Relaxed structures from a DFT study of F2 adsorbed on hydroxylated α-Al2O3(0001), with 15.3 bridging OH per nm²

They can include metastable forms and reference structures, such as a clean host or a free molecule. Learned potentials proposed many of the starting structures, and made any amorphous part.

A slab (Al49F2H21O84), relaxed in r2SCAN+rVV10 with the first 35 atoms held:
156
Lattice="12.5758 0 0 -6.2879 10.891 0 0 0 24" pbc="T T F"
Al 0.001 0 5
Al 8.085 1.556 5
Al 3.594 3.112 5
Al -0.897 4.668 5
Al 7.187 6.224 5
Al 2.696 7.78 5
Al -1.796 9.335 5
O 11.002 0.59 5.137
O 1.299 1.069 5.137
O 3.871 1.453 5.137
O 6.511 2.146 5.137
O 9.383 2.625 5.137
O -0.621 3.009 5.137
O 2.019 3.702 5.137
O 4.892 4.181 5.137
O 7.464 4.565 5.137
O -2.472 5.258 5.137
O 0.401 5.737 5.137
O 2.972 6.121 5.137
O 5.612 6.814 5.137
O -4.091 7.293 5.137
O -1.519 7.677 5.137
O 1.121 8.369 5.137
O 3.994 8.848 5.137
O 6.565 9.233 5.137
O -3.37 9.925 5.137
O -0.498 10.404 5.137
O 2.074 10.789 5.137
Al 5.391 1.038 6.002
Al 0.899 2.594 6.002
Al 8.984 4.149 6.002
Al 4.492 5.705 6.002
Al 0.001 7.261 6.002
Al -4.49 8.817 6.002
Al 3.594 10.373 6.002
Al 2.694 0.519 6.279
Al 10.778 2.076 6.279
Al 6.291 3.632 6.28
Al 1.797 5.188 6.284
Al -2.694 6.741 6.282
Al 5.39 8.297 6.283
Al 0.901 9.852 6.283
O 4.278 0.063 7.276
O 6.791 0.558 7.277
O 9.598 0.93 7.273
O -0.217 1.621 7.272
O 2.296 2.113 7.273
O 5.112 2.489 7.269
O 7.869 3.177 7.273
O 10.386 3.675 7.271
O 0.618 4.045 7.285
O 3.375 4.729 7.285
O 5.89 5.227 7.277
O 8.7 5.603 7.276
O -1.112 6.292 7.283
O 1.399 6.783 7.281
O 4.206 7.153 7.282
O 6.97 7.844 7.283
O -3.093 8.34 7.279
O -0.283 8.717 7.282
O 2.48 9.396 7.281
O 4.992 9.889 7.276
O -4.777 10.266 7.276
Al 3.601 3.102 8.145
Al -1.797 9.333 8.148
Al 8.091 1.558 8.155
Al -0.9 4.67 8.172
Al 7.187 6.22 8.154
Al 2.695 7.774 8.161
Al 6.283 10.887 8.15
Al 5.4 1.044 8.605
Al 0.882 2.592 8.617
Al 8.988 4.152 8.613
Al 4.488 5.705 8.621
Al 0.002 7.257 8.622
Al -4.499 8.816 8.615
Al 3.59 10.366 8.616
O 11.185 0.477 9.448
O 1.091 0.956 9.441
O 3.876 1.676 9.43
O 9.192 2.513 9.441
O -0.637 3.222 9.444
O 8.354 0.111 9.456
O 6.701 2.032 9.463
O 2.203 3.584 9.463
O 4.72 4.068 9.461
O 7.467 4.79 9.458
O -2.284 5.149 9.462
O 0.213 5.626 9.481
O 2.964 6.34 9.473
O 5.8 6.698 9.473
O 8.303 7.187 9.467
O -1.524 7.912 9.463
O 1.301 8.261 9.476
O 3.807 8.735 9.471
O 6.561 9.452 9.473
O -3.193 9.825 9.466
O -0.692 10.308 9.474
Al 2.666 0.548 10.36
Al 10.769 2.074 10.388
Al 6.314 3.628 10.387
Al 1.792 5.195 10.44
Al -2.683 6.743 10.386
Al 5.395 8.292 10.408
Al 0.902 9.859 10.406
Al 12.552 0.021 10.727
Al 8.092 1.57 10.73
Al 3.611 3.137 10.724
Al 7.177 6.248 10.732
Al 2.681 7.806 10.743
Al -1.831 9.38 10.722
Al -0.926 4.66 10.772
O 2.502 1.987 11.539
O 4.057 0.054 11.617
O 6.944 0.458 11.604
O 9.612 1.114 11.569
O -0.394 1.55 11.576
O 5.145 2.638 11.563
O 7.684 3.099 11.618
O 10.508 3.545 11.583
O 0.626 4.31 11.585
O 3.191 4.657 11.605
O 6.059 5.104 11.604
O 8.723 5.785 11.559
O -1.331 6.226 11.62
O 1.53 6.703 11.604
O 4.221 7.32 11.574
O 6.767 7.765 11.633
O -2.95 8.252 11.601
O -0.297 8.922 11.581
O 2.271 9.334 11.631
O 5.13 9.778 11.594
O -4.76 10.468 11.584
H 4.769 0.72 11.659
H 8.457 3.69 11.654
H 3.928 5.287 11.656
H -0.552 6.804 11.662
H 7.511 8.389 11.687
H 3.003 9.975 11.677
H 0.822 3.741 12.348
H -4.583 10.848 12.448
H 7.29 0.239 12.474
H 9.928 1.371 12.508
H -0.715 1.622 12.517
H 5.269 2.835 12.492
H 10.63 3.19 12.501
H 6.398 4.838 12.462
H 8.936 5.914 12.483
H 1.739 6.394 12.488
H 4.394 7.52 12.494
H -2.625 7.999 12.468
H -0.114 9.124 12.498
H 5.404 9.578 12.491
H 1.916 2.308 12.782
F 10.709 1.956 13.573
F 1.444 2.66 13.589

A slab (Al49F2H21O84), relaxed in r2SCAN+rVV10 with the first 35 atoms held:
156
Lattice="12.5758 0 0 -6.2879 10.891 0 0 0 24" pbc="T T F"
Al 0.001 0 5
Al 8.085 1.556 5
Al 3.594 3.112 5
Al -0.897 4.668 5
Al 7.187 6.224 5
Al 2.696 7.78 5
Al -1.796 9.335 5
O 11.002 0.59 5.137
O 1.299 1.069 5.137
O 3.871 1.453 5.137
O 6.511 2.146 5.137
O 9.383 2.625 5.137
O -0.621 3.009 5.137
O 2.019 3.702 5.137
O 4.892 4.181 5.137
O 7.464 4.565 5.137
O -2.472 5.258 5.137
O 0.401 5.737 5.137
O 2.972 6.121 5.137
O 5.612 6.814 5.137
O -4.091 7.293 5.137
O -1.519 7.677 5.137
O 1.121 8.369 5.137
O 3.994 8.848 5.137
O 6.565 9.233 5.137
O -3.37 9.925 5.137
O -0.498 10.404 5.137
O 2.074 10.789 5.137
Al 5.391 1.038 6.002
Al 0.899 2.594 6.002
Al 8.984 4.149 6.002
Al 4.492 5.705 6.002
Al 0.001 7.261 6.002
Al -4.49 8.817 6.002
Al 3.594 10.373 6.002
Al 2.697 0.521 6.284
Al 10.78 2.076 6.283
Al 6.288 3.628 6.28
Al 1.796 5.187 6.282
Al -2.692 6.742 6.281
Al 5.39 8.3 6.281
Al 0.899 9.855 6.282
O 4.276 0.066 7.279
O 6.79 0.563 7.274
O 9.597 0.936 7.277
O -0.216 1.622 7.277
O 2.299 2.116 7.278
O 5.104 2.489 7.276
O 7.871 3.179 7.279
O 10.383 3.674 7.278
O 0.617 4.045 7.278
O 3.376 4.736 7.283
O 5.892 5.222 7.269
O 8.699 5.606 7.279
O -1.111 6.289 7.283
O 1.401 6.782 7.279
O 4.206 7.156 7.274
O 6.974 7.848 7.274
O -3.09 8.338 7.277
O -0.282 8.711 7.278
O 2.478 9.402 7.279
O 4.99 9.895 7.274
O -4.778 10.269 7.28
Al 7.184 6.221 8.149
Al 12.57 0.002 8.16
Al 8.084 1.556 8.152
Al 3.595 3.107 8.164
Al -0.891 4.666 8.158
Al 2.695 7.78 8.153
Al -1.79 9.337 8.155
Al 5.39 1.041 8.618
Al 0.899 2.591 8.619
Al 8.989 4.154 8.618
Al 4.494 5.698 8.619
Al 0.002 7.26 8.619
Al -4.491 8.828 8.616
Al 3.591 10.373 8.613
O 5.816 6.698 9.42
O 8.362 0.126 9.456
O 11.187 0.472 9.46
O 1.108 0.954 9.46
O 3.87 1.673 9.47
O 6.696 2.041 9.467
O 9.204 2.52 9.465
O -0.622 3.234 9.459
O 2.205 3.587 9.473
O 4.706 4.067 9.453
O 7.469 4.789 9.461
O -2.28 5.157 9.467
O 0.227 5.632 9.478
O 2.969 6.335 9.46
O 8.311 7.198 9.464
O -1.515 7.906 9.468
O 1.311 8.257 9.469
O 3.808 8.731 9.458
O 6.555 9.442 9.452
O -3.175 9.813 9.458
O -0.669 10.299 9.457
Al 2.691 0.498 10.405
Al 10.794 2.071 10.399
Al 6.281 3.642 10.4
Al 1.797 5.17 10.436
Al -2.678 6.763 10.417
Al 5.398 8.28 10.386
Al 0.913 9.863 10.394
Al 8.068 1.586 10.723
Al 3.564 3.097 10.743
Al -0.933 4.7 10.737
Al 7.206 6.235 10.726
Al 2.672 7.812 10.74
Al -1.79 9.37 10.723
Al 6.271 10.88 10.754
O 4.228 7.348 11.528
O 6.936 0.462 11.599
O 9.606 1.114 11.563
O -0.427 1.531 11.613
O 2.405 1.966 11.583
O 5.119 2.697 11.59
O 7.666 3.111 11.613
O -2.054 3.558 11.601
O 0.587 4.213 11.579
O 3.106 4.577 11.61
O 6.119 5.109 11.585
O 8.748 5.781 11.555
O -1.312 6.234 11.626
O 1.571 6.668 11.627
O 6.719 7.719 11.584
O -2.961 8.272 11.593
O -0.259 8.884 11.566
O 2.273 9.338 11.615
O 5.1 9.768 11.582
O -4.759 10.471 11.585
O -2.198 10.885 11.606
H 4.835 0.614 11.658
H 0.343 2.123 11.661
H 8.387 3.759 11.68
H -0.557 6.844 11.663
H 3.055 9.916 11.662
H -4.512 9.557 11.787
H 3.626 5.015 12.343
H 4.393 6.783 12.345
H 5.535 5.285 12.386
H 7.28 0.206 12.457
H 9.803 1.272 12.486
H 2.62 1.629 12.456
H 5.309 2.958 12.494
H -1.709 3.296 12.458
H 0.78 4.381 12.5
H 8.854 5.964 12.488
H 1.894 6.465 12.51
H -2.707 8.047 12.49
H -0.094 9.108 12.482
H 5.355 9.531 12.491
H 6.602 8.196 12.914
F 4.488 5.681 13.338
F 6.388 8.675 13.763

A slab (Al49F2H21O84), relaxed in r2SCAN+rVV10 with the first 35 atoms held:
156
Lattice="12.5758 0 0 -6.2879 10.891 0 0 0 24" pbc="T T F"
Al 0.001 0 5
Al 8.085 1.556 5
Al 3.594 3.112 5
Al -0.897 4.668 5
Al 7.187 6.224 5
Al 2.696 7.78 5
Al -1.796 9.335 5
O 11.002 0.59 5.137
O 1.299 1.069 5.137
O 3.871 1.453 5.137
O 6.511 2.146 5.137
O 9.383 2.625 5.137
O -0.621 3.009 5.137
O 2.019 3.702 5.137
O 4.892 4.181 5.137
O 7.464 4.565 5.137
O -2.472 5.258 5.137
O 0.401 5.737 5.137
O 2.972 6.121 5.137
O 5.612 6.814 5.137
O -4.091 7.293 5.137
O -1.519 7.677 5.137
O 1.121 8.369 5.137
O 3.994 8.848 5.137
O 6.565 9.233 5.137
O -3.37 9.925 5.137
O -0.498 10.404 5.137
O 2.074 10.789 5.137
Al 5.391 1.038 6.002
Al 0.899 2.594 6.002
Al 8.984 4.149 6.002
Al 4.492 5.705 6.002
Al 0.001 7.261 6.002
Al -4.49 8.817 6.002
Al 3.594 10.373 6.002
Al 2.694 0.519 6.278
Al 10.779 2.075 6.282
Al 6.29 3.632 6.282
Al 1.797 5.188 6.282
Al -2.694 6.741 6.28
Al 5.39 8.299 6.281
Al 0.901 9.854 6.28
O 4.275 0.068 7.278
O 6.789 0.561 7.277
O 9.598 0.933 7.278
O -0.216 1.622 7.28
O 2.298 2.116 7.278
O 5.105 2.488 7.28
O 7.868 3.177 7.28
O 10.383 3.672 7.277
O 0.616 4.045 7.282
O 3.376 4.732 7.283
O 5.89 5.227 7.278
O 8.699 5.601 7.277
O -1.113 6.289 7.279
O 1.4 6.783 7.278
O 4.207 7.156 7.279
O 6.97 7.845 7.282
O -3.093 8.338 7.273
O -0.282 8.712 7.274
O 2.48 9.401 7.28
O 4.993 9.893 7.278
O -4.776 10.269 7.278
Al 3.594 3.109 8.144
Al -1.793 9.332 8.133
Al 8.088 1.556 8.153
Al -0.899 4.669 8.155
Al 7.189 6.221 8.155
Al 2.696 7.779 8.154
Al 6.286 10.889 8.151
Al 5.392 1.039 8.609
Al 0.89 2.601 8.608
Al 8.982 4.152 8.614
Al 4.491 5.712 8.613
Al 0.001 7.26 8.613
Al -4.497 8.811 8.608
Al 3.591 10.374 8.615
O -3.184 9.815 9.449
O 8.358 0.121 9.463
O 11.189 0.479 9.466
O 1.115 0.972 9.46
O 3.863 1.675 9.469
O 6.693 2.035 9.467
O 9.196 2.519 9.463
O -0.624 3.235 9.464
O 2.205 3.583 9.48
O 4.715 4.076 9.462
O 7.464 4.789 9.465
O -2.289 5.149 9.467
O 0.216 5.631 9.466
O 2.97 6.344 9.465
O 5.797 6.704 9.469
O 8.299 7.186 9.463
O -1.525 7.898 9.452
O 1.306 8.259 9.467
O 3.812 8.745 9.467
O 6.573 9.463 9.47
O -0.683 10.297 9.457
Al 2.688 0.493 10.347
Al 10.776 2.076 10.389
Al 6.304 3.63 10.398
Al 1.793 5.193 10.402
Al -2.697 6.744 10.406
Al 5.396 8.302 10.395
Al 0.904 9.852 10.4
Al 12.558 0.028 10.73
Al 8.064 1.573 10.726
Al 3.611 3.172 10.709
Al -0.925 4.695 10.727
Al 7.165 6.245 10.728
Al 2.678 7.804 10.726
Al -1.803 9.336 10.684
O 2.352 2.07 11.528
O 4.086 0.009 11.587
O 6.926 0.449 11.599
H 4.827 0.647 11.596
O 9.603 1.096 11.563
O -0.438 1.549 11.624
O 5.105 2.643 11.563
O 7.663 3.094 11.628
O -2.057 3.561 11.601
O 0.614 4.222 11.575
O 3.173 4.662 11.625
O 6.036 5.108 11.603
O 8.703 5.778 11.576
O -1.329 6.215 11.623
O 1.545 6.677 11.605
O 4.217 7.327 11.571
O 6.767 7.769 11.627
O -2.959 8.255 11.572
O -0.283 8.888 11.563
O 2.274 9.325 11.625
O 5.153 9.784 11.614
O -4.752 10.493 11.585
H 0.293 2.188 11.655
H 8.418 3.707 11.658
H 3.911 5.293 11.669
H -0.588 6.841 11.667
H 7.526 8.375 11.658
H 3.02 9.947 11.654
H -1.695 3.292 12.449
H 5.539 9.509 12.449
H 7.256 0.18 12.459
H 9.78 1.323 12.475
H 5.23 2.836 12.492
H 0.781 4.452 12.489
H 6.394 4.835 12.451
H 8.882 6.026 12.482
H 1.897 6.416 12.459
H 4.38 7.583 12.479
H -2.704 8.12 12.49
H -0.178 9.098 12.493
H -4.603 10.838 12.47
F 2.673 1.82 12.924
H -2.313 10.399 12.994
F -2.276 9.918 13.848
